Relaxed structures: C2/m SrBi2O4(100) on F-43m AlSb(110)

1 cell of SrBi2O4(100) on 1 of AlSb(110), with [010] along [1-10]; the film is strained by +2.1% and +0.5% in the plane and −0.7% along its normal. The learned potential PET-MAD placed the film on the substrate, for up to three pairs of terminations. DFT then relaxed up to 6 Å on each side of the interface, with the rest of the substrate held and the rest of the film rigid, and the same atoms of each slab alone.

The interface (11 Al, 8 Bi, 16 O, 11 Sb and 4 Sr atoms), relaxed in r2SCAN+rVV10:
50
Lattice="4.3594 0 0 0 6.1652 0 0 0 53.76" pbc="T T F"
Sb 2.175 1.735 6.608
Al 4.353 0.486 7.418
Al 2.182 3.056 8.936
Sb 0.002 4.606 9.075
Al 4.359 0.02 11.234
Sb 2.181 1.57 11.189
Al 2.18 3.083 13.391
Sb 0 4.624 13.391
Al 0 0 15.571
Sb 2.18 1.541 15.571
Al 2.18 3.083 17.751
Sb 0 4.624 17.751
Al 0 0 19.93
Sb 2.18 1.541 19.93
Al 2.18 3.083 22.11
Sb 0 4.624 22.11
Sb 2.178 1.538 24.285
Al 4.357 6.163 24.289
Al 2.179 3.073 26.466
Sb 0.001 4.621 26.467
Al 4.338 0.083 28.58
Sb 2.158 1.657 28.716
O 4.282 5.36 30.134
Bi 2.309 4.669 30.744
Bi 3.962 1.579 31.685
O 2.406 0.144 32.12
O 2.895 3.413 32.451
O 0.023 1.267 33.666
Sr 4.18 5.071 34.118
Sr 2.14 1.991 34.616
O 2.077 5.713 35.236
O 4.266 3.114 35.751
Bi 2.091 5.779 37.26
O 4.271 0.285 37.383
O 2.088 1.767 37.395
Bi 4.269 2.413 37.667
Bi 4.269 5.373 40.551
O 4.268 1.335 40.833
O 2.09 6.02 40.822
Bi 2.089 2.006 40.955
O 4.271 4.671 42.465
O 2.09 1.956 42.971
Sr 2.091 5.726 43.635
Sr 4.269 2.768 44.082
O 4.27 0.353 44.76
O 2.087 3.835 45.231
Bi 4.267 0.354 46.771
O 2.092 1.024 46.833
O 4.27 2.509 46.856
Bi 2.089 3.143 47.133

The strained slab of C2/m SrBi2O4(100) alone (8 Bi, 16 O and 4 Sr atoms), relaxed in r2SCAN+rVV10:
28
Lattice="4.3594 0 0 0 6.1652 0 0 0 30.24" pbc="T T F"
Bi 2.072 4.649 7.085
O 2.073 0.591 7.421
O 4.253 5.268 7.392
Bi 4.252 1.261 7.48
O 2.073 3.926 8.973
O 4.252 1.261 9.485
Sr 4.251 5.004 10.139
Sr 2.071 2.047 10.606
O 2.072 5.803 11.26
O 4.248 3.109 11.762
Bi 2.073 5.773 13.27
O 4.254 0.28 13.394
O 2.071 1.762 13.406
Bi 4.252 2.408 13.678
Bi 4.252 5.367 16.562
O 4.251 1.329 16.844
O 2.073 6.014 16.833
Bi 2.071 2.001 16.966
O 4.253 4.665 18.476
O 2.072 1.951 18.982
Sr 2.073 5.721 19.646
Sr 4.252 2.762 20.093
O 4.253 0.347 20.771
O 2.07 3.83 21.242
Bi 4.25 0.349 22.782
O 2.075 1.018 22.843
O 4.253 2.503 22.867
Bi 2.071 3.138 23.144
